Relaxed structures: Al3Tc on amorphous ZrO2

The learned potential PET-MAD made the oxide and the electrode by melting and quenching. DFT then relaxed the atoms toward forces of 0.1 eV/Å.

A periodic stack of oxide and electrode (Al57O84Tc19Zr42), relaxed in r2SCAN:
202
Lattice="10.5 0 0 0 10.5 0 0 0 25.9361" pbc="T T T"
Zr 2.3 2.337 0.136
Zr 2.217 7.927 0.158
Zr 9.892 0.204 0.368
Zr 7.688 2.72 0.481
Zr 9.985 5.352 0.618
O 3.598 3.842 0.778
O 0.909 9.368 0.792
O 3.854 6.399 0.909
O 1.162 6.391 1.002
O 6.068 9.402 1.028
O 3.437 0.952 1.143
O 0.998 3.842 1.221
O 6.561 6.814 1.228
O 0.849 1.358 1.541
O 6.16 1.531 1.54
O 6.267 4.166 1.513
O 3.326 8.877 1.531
O 8.76 9.195 1.72
O 8.725 1.299 1.808
O 8.92 4.013 1.867
Zr 2.53 5.083 2.074
O 9.271 6.489 2.223
Zr 4.927 7.785 2.15
Zr 2.099 10.36 2.387
Zr 7.258 10.364 2.478
Zr 7.487 5.602 2.796
Zr 0.027 2.671 2.925
Zr 5.589 2.913 3.087
O 3.038 6.735 3.384
Zr 9.547 8.102 3.433
O 3.931 4.261 3.468
O 0.832 9.052 3.451
O 5.71 9.259 3.545
O 5.702 6.521 3.565
O 4.085 1.73 3.832
O 1.294 4.094 3.789
O 1.471 1.464 3.996
O 6.518 1.25 4.078
O 6.883 4.067 4.118
O 3.109 9.696 4.054
O 8.02 6.989 4.315
O 8.259 9.631 4.259
O 9.543 1.91 4.621
O 0.319 6.923 4.809
Zr 4.632 0.1 4.92
Zr 2.829 2.98 4.934
Zr 2.138 7.989 4.863
Zr 4.384 5.778 4.993
Zr 6.498 8.05 5.168
O 4.37 7.928 5.401
Zr 7.997 0.956 5.491
Zr 0.731 0.756 5.917
O 4.616 3.864 5.873
O 2.565 5.959 5.949
O 3.07 1.061 6.096
Zr 0.407 5.272 6.083
O 6.128 6.154 6.144
O 6.332 10.063 6.118
O 1.179 9.314 6.234
O 8.858 4.775 6.258
O 1.341 3.283 6.396
Zr 6.787 4.176 6.6
O 9.394 0.179 6.715
O 7.294 2.187 6.965
Al 3.036 0.552 7.834
Al 2.743 6.314 7.818
Al 6.477 6.867 7.869
Al 6.248 9.475 7.863
Al 8.927 5.476 7.96
Al 1.127 8.641 8.028
Al 1.571 3.607 8.292
Al 9.102 10.272 8.438
Al 3.885 8.601 8.544
Al 7.554 2.371 8.839
Tc 0.603 5.952 8.867
Al 0.713 1.076 9.219
Tc 7.045 4.937 9.374
Al 4.984 3.568 9.454
Tc 3.017 2.098 9.675
Al 4.778 6.376 9.697
Al 4.883 0.318 9.795
Al 9.461 3.839 9.979
Al 8.978 7.037 10.145
Tc 10.404 9.189 10.213
Al 7.475 9.598 10.278
Al 2.858 4.664 10.515
Al 2.004 7.609 10.48
Tc 9.001 1.286 10.58
Al 2.401 10.203 10.652
Tc 4.432 8.476 11.111
Al 1.324 2.466 11.443
Al 6.974 3.021 11.465
Al 0.428 5.234 11.564
Al 6.692 7.425 11.77
Al 3.975 1.94 11.903
Tc 5.24 5.263 11.856
Al 8.148 5.257 12.024
Al 0.088 7.759 12.405
Al 5.829 10.276 12.412
Al 0.104 0.198 12.544
Tc 9.665 3.041 12.506
Tc 2.511 6.305 12.585
Tc 8.385 9.222 12.614
Al 2.969 9.072 13.044
Al 7.943 1.155 13.16
Al 3.546 4.046 13.455
Tc 5.671 2.341 13.597
Al 4.752 7.166 13.653
Tc 1.955 1.815 13.823
Al 1.005 4.422 14.041
Tc 7.649 6.771 14.197
Al 8.511 4.245 14.444
Al 4.125 0.566 14.495
Al 5.92 4.798 14.526
Al 1.817 7.221 14.634
Al 9.532 8.756 14.805
Al 6.598 9.258 14.817
Al 10.177 2.022 14.861
Al 1.563 10.175 15.241
Al 9.817 6.309 15.473
Tc 3.826 8.824 15.621
Tc 3.565 5.517 15.673
Al 8.264 0.561 15.812
Al 4.42 2.91 15.862
Tc 5.984 6.978 16.02
Al 1.814 2.803 16.298
Tc 5.836 0.822 16.424
Al 7.053 2.949 16.655
Tc 1.07 8.064 16.674
Al 9.852 3.879 16.949
Tc 7.748 5.311 16.901
Al 1.483 5.464 16.948
Al 3.447 0.377 17.205
Al 5.607 9.109 17.37
Al 9.684 9.39 17.434
Al 5.211 4.961 17.526
Al 3.429 7.263 17.538
Al 9.881 6.643 18.01
Al 7.512 0.123 18.233
Al 7.418 7.538 18.157
O 2.84 0.209 18.935
Zr 2.333 2.217 19.339
O 5.159 4.899 19.402
O 3.459 7.399 19.387
O 2.472 4.29 19.636
Zr 7.264 4.927 19.693
O 7.85 0.938 19.785
O 10.105 6.522 19.787
O 0.422 2.391 19.855
O 7.068 6.967 19.913
O 9.065 4.126 20.223
Zr 0.534 4.726 20.21
Zr 3.323 9.237 20.245
O 5.347 9.659 20.252
Zr 3.74 5.712 20.635
O 3.909 2.01 20.684
Zr 5.857 1.191 20.808
Zr 9.029 2.205 20.848
O 6.902 2.992 20.908
O 1.421 9.344 21.012
O 8.784 8.692 21.211
O 1.744 6.304 21.306
Zr 0.097 7.853 21.26
Zr 6.66 8.371 21.293
O 4.838 7.284 21.805
O 0.574 3.889 22.078
O 6.994 10.355 22.088
O 3.327 4.626 22.29
O 3.554 9.572 22.291
O 9.875 0.903 22.353
O 7.113 5.236 22.405
O 1.878 1.586 22.483
O 10.154 6.395 22.642
O 5.406 1.897 22.659
Zr 3.534 2.676 22.874
O 8.682 2.975 22.852
Zr 8.735 9.817 23.015
Zr 1.707 10.19 23.1
Zr 6.713 3.387 23.204
O 0.113 8.921 23.223
Zr 1.476 5.359 23.262
O 7.589 7.913 23.349
Zr 0.051 2.515 23.665
Zr 8.506 5.914 23.668
Zr 4.255 8.085 23.655
O 4.94 4.016 24.201
O 1.922 3.488 24.314
O 2.642 6.746 24.274
O 5.518 9.451 24.523
O 10.251 4.806 24.572
O 2.773 9.244 24.644
O 3.673 1.56 24.662
O 0.893 0.874 24.809
O 5.598 6.862 24.766
O 6.578 1.816 24.984
O 7.447 4.408 25.042
O 8.465 9.851 25.06
O 9.379 2.165 25.418
O 8.726 6.811 25.514
Zr 7.128 8.171 25.528
Zr 5.12 0.592 25.697
Zr 5.257 5.104 25.801

A periodic stack of oxide and electrode (Al57O84Tc19Zr42), relaxed in r2SCAN:
202
Lattice="10.5 0 0 0 10.5 0 0 0 26.4694" pbc="T T T"
O 10.494 8.39 0.127
Zr 6.853 8.46 0.369
Zr 8.135 1.76 0.535
O 0.175 5.305 0.564
Zr 4.147 10.419 0.583
Zr 3.772 3.303 0.721
O 5.847 6.674 1.018
O 7.398 10.365 1.015
O 7.385 3.771 1.052
O 1.886 2.656 1.291
O 9.806 2.757 1.439
Zr 9.854 6.859 1.355
O 2.281 10.218 1.474
O 5.07 8.964 1.623
O 4.694 1.563 1.846
O 2.474 7.499 1.86
O 10.315 0.177 1.96
O 4.193 4.768 2.01
O 8.134 8.167 2.041
Zr 4.323 7.181 2.433
O 7.793 1.635 2.692
O 8.803 5.624 2.667
Zr 8.482 10.017 2.78
Zr 0.893 1.957 2.895
Zr 8.264 3.659 3.023
Zr 1.719 8.912 3.112
O 10.418 7.767 3.242
Zr 5.755 1.29 3.742
O 3.627 8.739 3.849
O 2.621 2.932 3.949
O 6.259 3.393 3.861
O 6.717 10.054 3.91
O 10.093 3.12 3.962
Zr 4.083 4.396 4.022
O 1.406 0.321 4.071
O 5.408 6.322 4.082
O 2.851 5.946 4.217
Zr 9.004 6.652 4.421
O 9.221 10.391 4.704
O 4.131 0.843 5.004
O 8.261 4.678 4.98
O 7.726 7.843 5.379
O 1.522 8.636 5.435
O 6.706 1.457 5.644
O 10.467 6.015 5.572
O 4.573 3.523 5.799
Zr 3.619 9.464 5.775
Zr 5.772 7.134 5.853
Zr 0.398 10.405 5.904
Zr 2.849 2.299 6.017
Zr 10.242 3.818 5.99
Zr 1.978 6.37 5.956
Zr 7.498 10.088 5.996
O 0.746 1.931 6.115
Zr 6.848 3.51 6.094
O 1.806 4.292 6.189
O 5.606 9.196 6.222
O 3.787 7.401 6.343
O 8.639 2.758 6.705
O 6.266 5.481 6.834
O 2.43 0.27 6.988
O 9.361 9.679 7.084
Al 6.964 5.482 8.501
Tc 8.801 3.721 8.568
Al 9.273 8.773 8.634
Al 9.896 5.942 8.654
Al 2.423 0.179 8.844
Al 2.48 5.736 8.85
Al 3.569 3.052 8.991
Al 6.998 0.099 9.106
Al 0.743 3.138 9.147
Al 1.31 8.016 9.102
Al 6.452 2.914 9.529
Al 6.77 7.855 9.528
Al 4.043 8.549 9.824
Al 4.576 0.789 10.201
Al 9.177 1.778 10.264
Al 4.819 5.572 10.345
Al 8.457 4.807 10.808
Tc 2.045 1.833 10.978
Al 8.705 9.733 11.049
Al 0.898 9.95 11.019
Al 2.456 4.387 11.051
Tc 2.36 6.957 11.219
Al 10.337 6.964 11.358
Tc 4.72 3.133 11.51
Tc 6.146 9.366 11.497
Al 6.7 1.279 11.766
Al 0.059 3.401 11.943
Al 7.669 7.39 12.122
Al 4.01 8.352 12.454
Tc 9.936 0.977 12.675
Al 4.347 0.634 12.805
Al 6.534 5.116 13.042
Al 8.204 2.882 13.092
Al 3.861 5.401 13.094
Tc 9.07 5.384 13.146
Al 1.809 0.538 13.346
Al 2.549 3.033 13.33
Al 1.613 8.375 13.307
Al 1.153 5.764 13.376
Al 7.929 10.106 13.511
Tc 5.627 2.871 13.763
Al 5.865 8.64 14.079
Al 9.457 7.628 14.304
Al 10.325 3.235 14.584
Tc 3.443 9.655 14.764
Al 10.233 10.032 14.915
Al 5.685 0.624 15.095
Al 3.628 7.108 15.24
Tc 8.254 1.517 15.28
Tc 5.274 5.057 15.265
Al 7.934 4.184 15.376
Al 3.592 2.277 15.548
Tc 2.101 4.594 15.469
Al 7.224 6.723 15.458
Tc 1.161 7.651 15.636
Tc 1.165 1.45 15.7
Tc 10.356 5.552 15.862
Tc 7.784 9.192 15.974
Tc 5.934 2.754 16.52
Al 5.282 8.992 16.628
Al 1.757 9.801 16.802
Al 9.64 7.812 17.02
Al 9.65 0.64 17.297
Al 3.909 4.279 17.292
Al 6.779 0.52 17.435
Tc 3.923 0.578 17.369
Al 0.691 3.352 17.408
Al 2.032 6.302 17.643
Al 4.763 6.67 17.628
Al 8.291 2.858 17.674
Al 6.616 4.946 17.663
Tc 9.164 5.234 17.894
Al 7.255 7.649 18.105
Al 3.602 8.967 18.557
Al 5.099 2.181 18.755
Al 2.335 1.38 19.211
O 1.219 2.893 19.199
O 1.805 6.179 19.455
O 7.575 8.214 19.783
O 9.537 6.087 19.926
O 1.105 0.407 20.177
Zr 0.414 4.697 20.162
Zr 9.948 1.77 20.268
O 5.363 3.027 20.273
O 3.511 8.681 20.303
O 7.906 1.589 20.459
O 5.799 10.43 20.693
Zr 7.765 10.032 20.813
O 3.133 1.824 20.867
Zr 2.952 6.808 21.011
Zr 7.109 3.265 21.2
O 4.557 5.633 21.187
Zr 8.373 6.957 21.282
Zr 4.062 10.454 21.438
O 9.641 3.632 21.512
Zr 3.746 3.635 21.551
O 2.007 4.876 21.693
O 7.464 5.17 21.803
O 9.23 8.744 21.752
Zr 0.438 9.831 21.793
O 1.571 7.985 22.039
O 6.623 7.601 22.309
O 10 1.059 22.444
O 5.451 3.817 22.694
O 2.242 10.442 22.774
O 7.409 10.347 22.868
O 4.297 8.968 22.97
O 7.656 2.566 23.065
Zr 5.765 5.946 23.085
O 4.708 1.152 23.183
O 9.27 6.383 23.232
O 3.556 6.498 23.369
O 3.047 3.235 23.475
Zr 8.975 4.276 23.503
Zr 6.154 9.008 23.843
Zr 2.443 8.441 23.851
Zr 8.716 0.918 24.03
Zr 2.158 5.144 24.109
O 0.242 9.385 24.099
Zr 2.737 1.318 24.186
O 0.366 4.339 24.219
Zr 5.673 2.567 24.343
O 7.159 4.815 24.385
O 1.277 6.949 24.64
Zr 9.692 7.755 24.694
O 5.932 7.079 24.789
O 7.987 8.904 24.971
O 9.13 2.961 25.226
O 6.992 1.469 25.31
O 1.188 1.609 25.38
O 2.662 9.87 25.41
O 4.1 1.681 25.729
O 5.443 9.595 25.651
O 5.162 4.027 25.777
O 9.416 0.538 25.915
O 2.465 4.283 25.886
Zr 0.448 3.492 26.284
Zr 6.744 5.29 26.342
O 8.377 6.69 26.291
Zr 0.731 10.281 26.443

A periodic stack of oxide and electrode (Al57O84Tc19Zr42), relaxed in r2SCAN:
202
Lattice="10.5 0 0 0 10.5 0 0 0 26.2" pbc="T T T"
O 3.878 2.972 0.028
Zr 8.229 9.074 0.011
Zr 7.9 2.207 0.196
Zr 3.16 8.993 0.224
Zr 2.104 5.391 0.308
Zr 6.382 6.132 0.317
O 0.299 0.976 0.406
O 5.943 1.679 0.746
Zr 2.018 2.114 0.71
O 6.716 4.133 1.025
O 8.082 0.321 1.137
O 3.081 0.425 1.178
O 4.442 5.697 1.151
O 2.365 7.298 1.195
O 6.596 8.426 1.229
O 8.174 6.333 1.4
Zr 4.972 3.418 1.751
O 9.418 8.78 1.768
Zr 5.772 10.379 1.827
O 2.565 3.897 1.898
O 0.413 5.582 1.896
Zr 9.053 4.592 2.098
Zr 10.035 0.379 2.228
O 8.788 2.459 2.165
O 4.17 8.979 2.401
O 1.24 1.687 2.621
Zr 0.538 7.546 2.626
O 1.164 9.567 2.648
O 4.808 1.49 2.872
Zr 4.059 7 2.874
O 6.084 6.524 2.968
Zr 7.68 7.832 2.988
Zr 2.792 0.251 3.422
O 6.964 9.774 3.368
O 4.96 3.989 3.708
Zr 1.699 3.571 3.765
O 7.724 4.35 3.75
O 10.221 3.789 3.857
O 2.164 7.238 3.855
O 9.488 7.224 3.882
O 9.668 0.784 4.177
O 2.868 2.08 4.425
Zr 8.632 2.575 4.484
O 4.44 10.397 4.828
Zr 4.916 2.241 4.949
Zr 6.231 5.41 4.872
O 4.429 6.576 4.896
O 6.912 1.447 5.014
O 7.114 7.824 5.014
O 2.41 4.702 5.159
O 1.757 10.235 5.287
Zr 6.817 9.85 5.459
Zr 2.511 6.563 5.796
O 5.856 3.754 6.145
O 0.466 6.635 6.095
O 8.785 9.54 6.097
Zr 10.46 0.274 6.152
O 7.75 5.671 6.159
Zr 8.972 7.273 6.189
O 9.581 2.213 6.302
O 4.094 1.709 6.723
Zr 3.462 10.172 6.654
O 2.92 8.195 7.12
O 5.611 9.745 7.078
Al 0.366 5.658 7.671
Al 9.861 3.302 7.771
Al 6.573 3.479 7.83
Al 3.915 2.635 8.241
Tc 8.225 5.407 8.235
Al 1.53 1.299 8.38
Al 6.228 10.063 8.787
Al 2.321 8.18 8.873
Tc 1.687 3.828 9.049
Al 8.04 8.023 9
Al 5.68 6.702 9.402
Tc 10.383 7.368 9.454
Al 0.072 9.899 9.635
Tc 5.822 1.878 9.865
Al 3.883 10.431 9.905
Al 7.964 3.361 10.113
Al 10.047 4.879 10.059
Al 5.504 4.324 10.221
Al 3.287 5.815 10.169
Al 0.093 2.187 10.454
Al 7.946 0.669 10.735
Al 3.14 2.197 10.669
Tc 7.871 5.997 10.858
Tc 3.942 8.177 11.093
Al 6.516 8.319 11.175
Al 1.456 7.841 11.33
Al 9.228 8.425 11.383
Tc 1.694 4.224 11.494
Al 2.162 10.334 11.945
Tc 10.06 0.375 12.235
Al 5.763 1.346 12.319
Tc 9.5 3.663 12.302
Al 10.226 6.168 12.327
Tc 4.238 3.575 12.375
Al 5.146 6.19 12.401
Al 6.884 4.136 12.473
Tc 2.53 6.058 12.868
Al 1.38 2.136 12.962
Tc 7.747 6.723 13.344
Al 7.931 9.335 13.342
Al 8.201 1.788 13.441
Al 5.32 8.878 13.382
Tc 0.068 8.427 13.61
Al 2.764 8.544 13.699
Al 3.853 1.226 14.018
Al 0.878 4.485 14.064
Al 5.783 2.942 14.609
Al 8.556 4.359 14.55
Al 3.72 4.694 14.618
Tc 1.671 0.247 14.76
Tc 6.416 0.376 14.756
Al 9.54 0.03 14.856
Tc 10.331 2.492 14.96
Al 6.323 5.459 15.234
Al 1.812 6.659 15.224
Al 9.333 7.022 15.314
Tc 4.423 7.133 15.316
Al 6.744 8.252 15.664
Al 4.221 9.668 15.704
Al 2.292 2.607 15.9
Al 8.14 2.086 16.189
Al 0.47 8.894 16.267
Al 5.593 1.536 16.807
Al 10.259 4.203 16.759
Tc 4.513 4.1 16.945
Al 0.062 1 17.058
Al 8.043 10.033 17.198
Tc 0.421 6.528 17.263
Al 2.803 7.843 17.293
Al 2.43 0.043 17.534
Al 5.462 6.428 17.587
Al 7.004 3.934 17.675
Al 8.466 6.294 17.697
Al 2.386 5.081 17.812
Al 3.72 2.154 18.345
Al 0.556 8.003 19.078
O 7.845 10.216 19.087
Zr 6.482 1.237 19.448
O 7.326 3.17 19.397
O 5.132 6.734 19.399
Zr 4.607 4.617 19.707
O 2.616 4.831 19.765
O 4.548 2.418 19.995
O 0.176 9.447 20.147
O 0.006 3.168 20.538
O 7.493 7.92 20.545
O 5.28 10.313 20.452
O 1.194 7.148 20.57
Zr 0.838 5.125 20.739
Zr 5.436 8.292 20.665
O 9.254 5.382 20.944
Zr 8.748 9.562 20.928
Zr 8.468 3.457 21.024
O 2.538 0.195 21.186
O 9.034 1.188 21.497
Zr 0.817 1.493 21.482
O 6.819 4.896 21.533
O 3.658 8.099 21.635
Zr 1.708 8.833 21.601
Zr 4.195 1.293 21.734
O 6.434 2.116 21.84
O 2.504 2.605 21.787
Zr 7.981 6.57 22.041
O 9.527 7.993 22.219
O 4.264 4.979 22.301
O 7.378 9.798 22.48
O 5.885 7.453 22.593
O 0.535 10.235 22.702
O 1.012 4.809 22.771
O 8.376 3.439 23.092
Zr 5.983 3.981 23.196
O 1.809 7.533 23.223
Zr 7.705 1.171 23.263
Zr 3.759 6.671 23.267
O 4.848 0.152 23.391
O 0.539 2.337 23.37
O 4.34 2.675 23.472
Zr 2.421 3.467 23.695
O 9.056 5.948 23.734
Zr 10.485 7.456 24.058
Zr 5.918 8.978 24.102
Zr 9.924 4.167 24.373
Zr 0.535 0.477 24.615
O 6.549 2.396 24.612
O 3.017 5.293 24.676
O 6.071 5.271 24.684
O 2.467 1.422 24.827
O 9.101 1.546 24.786
O 4.276 7.835 24.88
O 9.768 9.125 24.932
O 7.195 10.359 24.931
O 7.187 7.676 25.117
Zr 4.735 1.407 25.165
O 1.739 9.375 25.245
O 0.49 6.086 25.414
O 1.226 3.625 25.578
O 4.953 9.968 25.973
O 9.069 3.955 26.192

A periodic stack of oxide and electrode (Al57O84Tc19Zr42), relaxed in r2SCAN:
202
Lattice="10.5 0 0 0 10.5 0 0 0 27.2125" pbc="T T T"
O 4.613 2.358 0.077
Zr 4.046 7.168 0.139
Zr 9.032 8.747 0.266
O 2.69 0.322 0.367
Zr 6.907 5.501 0.46
O 5.058 8.97 0.491
Zr 9.962 3.99 0.603
O 8.582 2.249 0.674
O 1.245 2.65 0.712
O 0.147 10.275 1
O 7.541 7.55 1.09
O 2.356 7.915 1.094
Zr 6.499 2.124 1.154
O 0.831 5.138 1.342
O 5.151 6.153 1.481
O 10.091 7.702 1.632
O 3.257 4.08 1.713
O 8.059 10.008 1.696
O 6.3 3.987 1.878
O 8.516 5.162 1.879
O 5.393 0.675 1.965
Zr 2.057 9.721 2.004
Zr 6.214 9.171 2.236
Zr 9.517 1.042 2.316
Zr 1.409 6.615 2.558
O 9.99 3.077 2.674
Zr 1.717 3.069 2.842
O 1.224 0.976 3.043
O 7.582 1.864 3.083
Zr 8.675 7.045 3.05
O 3.928 9.488 3.07
Zr 4.319 4.944 3.229
Zr 7.84 3.902 3.439
O 3.423 6.815 3.368
O 6.642 7.623 3.525
O 1.403 8.665 3.632
O 3.705 2.539 3.673
O 1.97 4.843 3.796
O 0 6.495 3.927
Zr 4.491 0.764 4.13
O 9.485 0.51 4.247
O 6.429 10.153 4.171
O 5.972 4.298 4.361
O 8.371 5.517 4.468
O 8.829 8.241 4.746
Zr 3.178 8.27 4.816
O 1.256 2.788 5.067
O 2.866 0.04 5.195
Zr 0.877 0.735 5.196
Zr 7.729 1.088 5.189
O 8.082 3.108 5.431
O 3.881 4.986 5.367
Zr 6.794 8.288 5.514
O 5.657 1.689 5.602
Zr 0.018 7.522 5.737
O 4.837 8.451 5.795
Zr 1.956 4.569 5.884
O 1.98 6.913 5.859
Zr 5.192 3.583 6.146
O 0.309 9.502 6.257
Zr 8.204 4.995 6.466
O 7.118 6.633 6.518
O 10.273 5.597 6.709
O 7.572 9.967 6.664
O 3.344 3.277 7.014
Al 9.373 9.765 7.381
O 6.547 4.128 7.577
Al 9.741 1.809 7.667
Al 6.925 0.134 8.453
Al 2.667 2.629 8.495
Al 10.136 5.357 8.616
Al 7.311 4.605 9.18
Al 9.473 7.995 9.313
Al 1.2 0.466 9.405
Tc 0.445 3.015 9.364
Al 4.472 0.168 9.601
Tc 9.148 0.185 9.653
Al 1.896 4.854 10.265
Al 2.05 7.964 10.27
Al 5.189 2.508 10.638
Al 4.926 5.549 10.707
Al 7.68 1.766 10.846
Tc 2.762 2.067 10.872
Al 9.351 4.277 10.902
Al 7.249 9.325 10.937
Tc 0.131 6.664 11.272
Al 7.86 6.681 11.263
Al 10.252 9.324 11.382
Al 0.048 1.6 11.521
Tc 6.873 4.21 11.624
Al 2.68 10.262 11.603
Al 4.485 8.232 11.902
Tc 5.224 0.066 12.089
Tc 3.007 6.184 12.148
Al 3.86 3.778 12.416
Tc 0.853 3.96 12.399
Tc 8.48 0.204 12.936
Al 1.681 8.275 12.907
Al 6.333 2.065 13.056
Al 8.872 2.779 13.154
Al 5.538 5.862 13.228
Al 9.027 5.317 13.319
Al 2.152 1.973 13.4
Al 9.432 8.045 13.474
Al 6.658 8.934 13.561
Tc 0.894 6.104 13.924
Al 0.266 0.01 14.166
Al 3.692 10.244 14.433
Tc 2.765 4.367 14.587
Al 3.325 7.095 14.587
Tc 6.581 3.953 14.733
Al 0.384 3.593 14.928
Tc 6.117 0.578 15.056
Al 4.344 2.424 15.098
Al 7.083 6.604 15.312
Al 8.466 1.359 15.367
Tc 1.078 8.367 15.432
Tc 8.311 8.958 15.611
Al 9.623 6.556 15.73
Tc 1.973 1.234 15.825
Tc 8.567 4.125 16.01
Al 4.698 5.098 16.009
Al 5.636 8.832 16.079
Al 1.745 6.045 16.455
Al 10.241 10.211 16.78
Al 6.553 2.755 17.071
Al 2.474 3.475 17.107
Tc 3.843 7.38 17.107
Al 10.236 2.417 17.226
Al 2.51 9.567 17.228
Al 4.488 0.956 17.374
Al 7.109 0.173 17.478
Al 6.013 6.536 17.943
Tc 10.316 7.558 17.896
Al 8.454 5.678 18.256
Al 8.02 8.382 18.272
Al 0.48 4.935 18.495
Al 1.888 1.299 18.587
Al 4.933 9.04 18.618
Al 3.893 5.277 18.688
Al 2.067 7.392 18.863
Al 0.437 9.57 19.107
O 8.191 5.083 20.131
O 0.595 4.441 20.302
O 4.643 9.039 20.419
Zr 6.205 5.17 20.619
O 2.288 7.487 20.648
O 3.967 5.256 20.672
Zr 3.708 0.495 20.83
O 0.287 9.788 20.807
Zr 2.483 3.704 21.102
O 6.093 7.031 21.173
O 8.122 0.08 21.389
O 8.818 2.544 21.417
Zr 6.594 9.217 21.412
O 3.769 2.36 21.497
Zr 9.52 4.496 21.528
O 5.673 0.571 21.674
Zr 4.037 7.274 21.693
Zr 9.989 0.744 21.933
Zr 0.658 7.975 21.858
O 6.407 3.854 22.16
O 2.633 10.132 22.23
Zr 7.111 1.876 22.326
O 0.801 2.335 22.374
O 9.992 6.456 22.436
O 2.228 4.52 22.957
O 4.918 8.638 22.982
O 7.479 8.566 23.13
O 10.336 9.41 23.113
O 2.311 7.497 23.185
O 4.747 6.028 23.411
O 9.473 4.144 23.598
O 8.655 0.996 23.741
Zr 0.859 3.374 24.129
Zr 3.005 9.427 24.088
O 6.674 2.457 24.236
O 7.405 5.983 24.206
Zr 8.813 9.436 24.437
Zr 5.996 4.398 24.451
Zr 2.96 5.865 24.55
Zr 6.073 7.647 24.498
Zr 9.457 5.983 24.728
O 4.391 0.02 24.964
O 0.917 5.282 24.993
O 4.115 4.124 25.058
O 1.497 10.166 25.16
O 3.807 7.779 25.317
O 2.077 2.405 25.47
O 9.721 7.898 25.524
Zr 8.099 1.945 25.679
O 7.27 8.729 25.699
O 10.075 2.683 25.829
O 9.282 0.1 26.121
O 5.749 6.272 26.135
O 6.915 3.779 26.366
Zr 0.863 0.936 26.501
O 8.973 5.349 26.569
O 2.948 5.613 26.633
O 6.653 0.919 26.67
Zr 4.635 0.311 26.849
Zr 3.084 3.546 26.93
